Relaxed crystal structures

BiAuO(SO4) (P-421m), relaxed in r2SCAN+rVV10:
{"group": "P-42_1m", "cell": {"a": 4.141, "c": 13.693}, "sites": [["Bi", "2c", 0, 0.5, 0.4181], ["Au", "2a", 0, 0, 0], ["S", "2c", 0, 0.5, 0.1997], ["O", "2b", 0, 0, 0.5], ["O", "4e", 0.204, 0.704, 0.265], ["O", "4e", 0.2909, 0.7909, 0.8616]]}

BiAuO(SO4) (P-1), relaxed in r2SCAN+rVV10:
{"group": "P-1", "cell": {"a": 6.424, "b": 5.195, "c": 7.742, "alpha": 73.1, "beta": 83.18, "gamma": 107.96}, "sites": [["Bi", "2i", 0.8786, 0.8765, 0.2645], ["Au", "1c", 0, 0.5, 0], ["Au", "1e", 0.5, 0.5, 0], ["S", "2i", 0.3101, 0.785, 0.395], ["O", "2i", 0.1874, 0.2535, -0.0207], ["O", "2i", 0.5307, 0.9188, 0.2617], ["O", "2i", 0.1419, 0.6166, 0.3155], ["O", "2i", 0.2318, 1.0087, 0.4295], ["O", "2i", 0.3328, 0.5945, 0.5716]]}

BiAuO(SO4) (P-1), relaxed in r2SCAN+rVV10:
{"group": "P-1", "cell": {"a": 7.52, "b": 6.635, "c": 6.648, "alpha": 107.93, "beta": 114.82, "gamma": 52.84}, "sites": [["Bi", "2i", 0.2968, 0.8701, 0.1353], ["Au", "2i", -0.1358, 0.5794, 0.1585], ["S", "2i", 0.6211, 0.1712, 0.342], ["O", "2i", 0.959, 0.2192, 0.0921], ["O", "2i", 0.4162, 0.1861, 0.3367], ["O", "2i", 0.7401, 0.9547, 0.1779], ["O", "2i", 0.5619, 0.3939, 0.2639], ["O", "2i", 0.7938, 0.1159, 0.5664]]}

BiAuO(SO4) (P-1), relaxed in r2SCAN+rVV10:
{"group": "P-1", "cell": {"a": 5.143, "b": 8.672, "c": 6.001, "alpha": 105.01, "beta": 92.58, "gamma": 77.42}, "sites": [["Bi", "2i", 0.7705, 0.1905, 0.0897], ["Au", "2i", 0.3909, 0.1457, 0.4087], ["S", "2i", 0.7655, 0.3712, 0.7018], ["O", "2i", 0.1712, 0.0601, 0.1402], ["O", "2i", 0.5875, 0.2474, 0.6928], ["O", "2i", 0.6114, 0.5364, 0.7746], ["O", "2i", 0.9675, 0.3291, 0.8755], ["O", "2i", 0.8953, 0.3372, 0.4757]]}

BiAuOF2 (P21/m), no spin, relaxed in r2SCAN+rVV10:
{"group": "P2_1/m", "cell": {"a": 6.408, "b": 3.668, "c": 6.826, "beta": 104.51}, "sites": [["Bi", "2e", 0.2367, 0.25, 0.3989], ["Au", "2e", 0.6532, 0.25, 0.1212], ["O", "2e", 0.609, 0.25, 0.4088], ["F", "2e", 0.0483, 0.25, 0.643], ["F", "2e", 0.7367, 0.25, 0.8443]]}

BiAuO(SO4) (P21/c), relaxed in r2SCAN+rVV10:
{"group": "P2_1/c", "cell": {"a": 7.631, "b": 10.402, "c": 6.592, "beta": 114.28}, "sites": [["Bi", "4e", 0.2273, 0.9333, 0.1189], ["Au", "4e", 0.1905, 0.2835, 0.1701], ["S", "4e", 0.6935, 0.0776, 0.3387], ["O", "4e", 0.0732, 0.1113, 0.0546], ["O", "4e", 0.5022, 0.0936, 0.3356], ["O", "4e", 0.6949, 0.9617, 0.1972], ["O", "4e", 0.7492, 0.1873, 0.2358], ["O", "4e", 0.8378, 0.0558, 0.569]]}

BiAuO(SO4) (P21/c), relaxed in r2SCAN+rVV10:
{"group": "P2_1/c", "cell": {"a": 8.174, "b": 13.146, "c": 4.344, "beta": 89.27}, "sites": [["Bi", "4e", 0.1509, 0.8674, 0.5545], ["Au", "4e", 0.4493, 0.6775, 0.6043], ["S", "4e", 0.814, 0.6012, 0.5099], ["O", "4e", 0.2016, 0.6954, 0.5727], ["O", "4e", 0.6915, 0.6628, 0.6863], ["O", "4e", 0.9069, 0.6714, 0.3022], ["O", "4e", 0.9285, 0.5588, 0.7435], ["O", "4e", 0.7358, 0.5191, 0.342]]}

BiAuO(SO4) (C2/m), relaxed in r2SCAN+rVV10:
{"group": "C2/m", "cell": {"a": 9.266, "b": 7.071, "c": 38.85, "beta": 96.17}, "sites": [["Bi", "4i", 0.6865, 0, 0.0511], ["Bi", "4i", 0.0827, 0, 0.104], ["Bi", "4i", 0.504, 0, 0.2101], ["Bi", "4i", 0.8977, 0, 0.2636], ["Bi", "4i", 0.2675, 0, 0.3636], ["Au", "4i", 0.2702, 0, 0.4431], ["Au", "8j", 0.4924, 0.2454, 0.4224], ["Au", "2c", 0, 0, 0.5], ["Au", "2d", 0, 0.5, 0.5], ["Au", "4f", 0.25, 0.25, 0.5], ["S", "4i", 0.235, 0, 0.0289], ["S", "4i", 0.5308, 0, 0.1243], ["S", "4i", 0.0548, 0, 0.1898], ["S", "4i", 0.3496, 0, 0.2861], ["S", "4i", 0.8121, 0, 0.3422], ["O", "4i", 0.3913, 0, 0.0281], ["O", "4i", 0.3759, 0, 0.1261], ["O", "4i", 0.2096, 0, 0.1877], ["O", "4i", 0.1936, 0, 0.2878], ["O", "4i", 0.9702, 0, 0.3422], ["O", "4i", 0.8383, 0, 0.0071], ["O", "4i", 0.9732, 0, 0.1546], ["O", "4i", 0.6114, 0, 0.1595], ["O", "4i", 0.744, 0, 0.3053], ["O", "4i", 0.4231, 0, 0.3224], ["O", "8j", 0.6836, 0.3353, 0.0483], ["O", "8j", 0.0802, 0.3353, 0.1044], ["O", "8j", 0.5065, 0.3348, 0.2098], ["O", "8j", 0.9004, 0.3353, 0.2669], ["O", "8j", 0.2599, 0.3309, 0.3597], ["O", "4i", 0.8764, 0, 0.0817], ["O", "4i", 0.7111, 0, 0.2316], ["O", "4i", 0.4748, 0, 0.3946], ["O", "4i", 1.021, 0, 0.4467], ["O", "4i", 0.6832, 0, 0.4754]]}

BiAuO(SO4) (P21/c), relaxed in r2SCAN+rVV10:
{"group": "P2_1/n", "cell": {"a": 5.98, "b": 13.032, "c": 6.592, "beta": 107.25}, "sites": [["Bi", "4e", 0.2504, 0.075, 0.1216], ["Au", "4e", 0.7945, 0.0678, 0.3832], ["S", "4e", -0.008, 0.331, 0.1336], ["O", "4e", 0.9099, 1.0373, 0.1366], ["O", "4e", 0.9564, 0.3247, 0.3408], ["O", "4e", 0.1821, 0.414, 0.1484], ["O", "4e", 0.079, 0.2375, 0.0573], ["O", "4e", 0.7767, 0.3643, -0.0304]]}

BiAuO(SO4) (P21/c), relaxed in r2SCAN+rVV10:
{"group": "P2_1/c", "cell": {"a": 7.966, "b": 6.845, "c": 9.158, "beta": 109.31}, "sites": [["Bi", "4e", 0.2587, 0.7958, 0.0559], ["Au", "4e", 0.9974, 0.4378, 0.7479], ["S", "4e", 0.4003, 0.2559, 0.0736], ["O", "4e", 0.9546, 0.1889, 0.8479], ["O", "4e", 0.307, 0.4414, 0.0649], ["O", "4e", 0.3021, 0.1056, 0.1316], ["O", "4e", 0.414, 0.1935, 0.9243], ["O", "4e", 0.5875, 0.2695, 0.183]]}

BiAuO(SO4) (Pbca), relaxed in r2SCAN+rVV10:
{"group": "Pbca", "cell": {"a": 14.45, "b": 10.407, "c": 6.683}, "sites": [["Bi", "8c", 0.1094, 0.9318, 0.0063], ["Au", "8c", 0.0877, 0.2826, 0.0905], ["S", "8c", 0.1459, 0.9231, 0.5229], ["O", "8c", 0.0351, 0.1095, 0.032], ["O", "8c", 0.242, 0.9216, 0.4581], ["O", "8c", 0.1286, 0.0343, 0.6666], ["O", "8c", 0.1219, 0.8086, 0.6439], ["O", "8c", 0.0824, 0.9382, 0.3511]]}

BiAuO(SO4) (C2/c), relaxed in r2SCAN+rVV10:
{"group": "C2/c", "cell": {"a": 10.453, "b": 7.685, "c": 16.466, "beta": 129.62}, "sites": [["Bi", "8f", 0.9881, 0.188, 0.0552], ["Au", "8f", 0.3678, 0.097, 0.0823], ["S", "8f", 0.2463, 0.5685, 0.1664], ["O", "8f", 0.1454, 0.0446, 0.0387], ["O", "8f", 0.2209, 0.3866, 0.1319], ["O", "8f", 0.0769, 0.662, 0.103], ["O", "8f", 0.3356, 0.6673, 0.1409], ["O", "8f", 0.3212, 0.5717, 0.2779]]}

BiAuO(SO4) (P21/c), relaxed in r2SCAN+rVV10:
{"group": "P2_1/c", "cell": {"a": 20.532, "b": 6.793, "c": 6.529, "beta": 91.86}, "sites": [["Bi", "4e", 0.1175, 0.088, 0.269], ["Bi", "4e", 0.3313, 0.592, 0.0362], ["Au", "4e", 0.4287, 0.2416, 0.8245], ["Au", "4e", 0.4508, 0.5719, 0.593], ["S", "4e", 0.0671, 0.5777, 0.2693], ["S", "4e", 0.2504, 0.0715, 0.0625], ["O", "4e", 0.003, 0.6286, 0.1843], ["O", "4e", 0.0631, 0.0341, 0.9626], ["O", "4e", 0.1019, 0.0574, 0.6274], ["O", "4e", 0.1081, 0.7464, 0.8058], ["O", "4e", 0.1919, 0.1821, 0.9804], ["O", "4e", 0.2244, 0.5433, 0.7407], ["O", "4e", 0.2741, 0.5688, 0.4112], ["O", "4e", 0.3012, 0.2072, 0.1359], ["O", "4e", 0.3742, 0.7082, 0.7562], ["O", "4e", 0.425, 0.0739, 0.5689]]}
